Relaxed structures: C2/m SrBi2O4(100) on F-43m BN(100)

3 cells of SrBi2O4(100) on 12 of BN(100), with [011] along [001]; the film is strained by +2.6% and −2.9% in the plane and +0.2% along its normal. The learned potential PET-MAD placed the film on the substrate, for up to three pairs of terminations. DFT then relaxed up to 6 Å on each side of the interface, with the rest of the substrate held and the rest of the film rigid, and the same atoms of each slab alone.

The strained slab of C2/m SrBi2O4(100) alone (24 Bi, 48 O and 12 Sr atoms), relaxed in r2SCAN+rVV10:
84
Lattice="5.1061 5.1061 0 -7.6592 7.6592 0 0 0 30.24" pbc="T T F"
Bi 2.767 2.904 6.982
Bi -1.487 3.756 6.982
Bi -0.636 9.712 6.982
O 0.536 2.73 7.313
O 1.388 8.687 7.313
O -2.868 9.538 7.313
O 3.24 6.802 7.368
O -1.015 7.652 7.368
O -5.269 8.504 7.368
Bi 0.139 0.604 7.465
Bi 0.99 6.561 7.465
Bi -3.265 7.412 7.465
O 2.904 3.667 8.857
O -1.351 4.518 8.857
O -0.5 10.475 8.857
O 0.212 0.674 9.468
O 1.063 6.631 9.468
O -3.192 7.482 9.468
Sr 0.579 3.061 10.05
Sr -3.676 3.912 10.05
Sr -2.825 9.869 10.05
Sr 3.081 5.467 10.602
Sr -1.174 6.319 10.602
Sr -5.429 7.17 10.602
O -1.656 2.74 11.213
O -0.805 8.698 11.213
O -5.06 9.549 11.213
O 0.767 4.885 11.756
O -3.488 5.736 11.756
O -2.637 11.693 11.756
Bi -1.584 2.799 13.224
Bi -0.733 8.756 13.224
Bi -4.989 9.607 13.224
O 0.421 1.708 13.378
O 3.121 5.781 13.384
O -1.134 6.632 13.384
O -5.389 7.483 13.384
O 1.272 7.666 13.378
O -2.983 8.517 13.378
Bi 0.879 5.579 13.673
Bi -3.376 6.43 13.673
Bi -2.525 12.387 13.673
Bi 0.561 2.7 16.566
Bi 1.412 8.658 16.566
Bi -2.843 9.508 16.566
O 0.167 0.612 16.858
O -1.68 2.496 16.854
O 1.018 6.569 16.858
O -3.238 7.42 16.858
O -0.829 8.453 16.854
O -5.084 9.304 16.854
Bi 3.02 5.48 17.013
Bi -1.235 6.332 17.013
Bi -5.49 7.183 17.013
O 0.668 3.393 18.483
O -3.588 4.244 18.483
O -2.736 10.201 18.483
O 3.088 5.553 19.027
O -1.167 6.404 19.027
O -5.422 7.255 19.027
Sr -1.646 2.815 19.648
Sr -0.795 8.772 19.648
Sr -5.05 9.623 19.648
Sr 0.854 5.223 20.182
Sr -3.401 6.074 20.182
Sr -2.55 12.031 20.182
O 0.373 1.645 20.794
O 1.224 7.602 20.794
O -3.032 8.453 20.794
O 2.79 3.778 21.349
O -1.465 4.629 21.349
O -0.614 10.586 21.349
Bi 0.438 1.698 22.805
Bi 1.289 7.655 22.805
Bi -2.966 8.506 22.805
O 0.892 5.533 22.938
O -3.363 6.384 22.938
O 3.293 6.566 22.899
O -0.962 7.417 22.899
O -5.217 8.268 22.899
O -2.512 12.341 22.938
Bi 2.911 4.492 23.244
Bi -1.344 5.343 23.244
Bi -5.599 6.194 23.244
